Relaxed structures from a DFT study of these cases:
- solid AsI3; molecular crystal, 2 formula units per primitive cell
- gaseous AsI3; 2 formula units per primitive cell

They can include metastable forms, forms that only their symmetry keeps from distorting, and reference structures, such as a clean host or a free molecule. Many lattices were held, and may come from another functional.

The crystal (AsI3), relaxed in rev-vdW-DF2 with the lattice free:
{"group": "R-3", "cell": {"a": 7.164, "c": 20.282}, "sites": [["As", "6c", 0, 0, 0.1692], ["I", "18f", 0.0018, 0.6556, 0.4174]]}

A free molecule (1 As and 3 I atoms), relaxed in rev-vdW-DF2:
4
pbc="F F F"
I 0.915 -1.189 1.8
I 1.179 1.843 -0.84
I -1.519 -1.095 -1.409
As -0.575 0.441 0.449
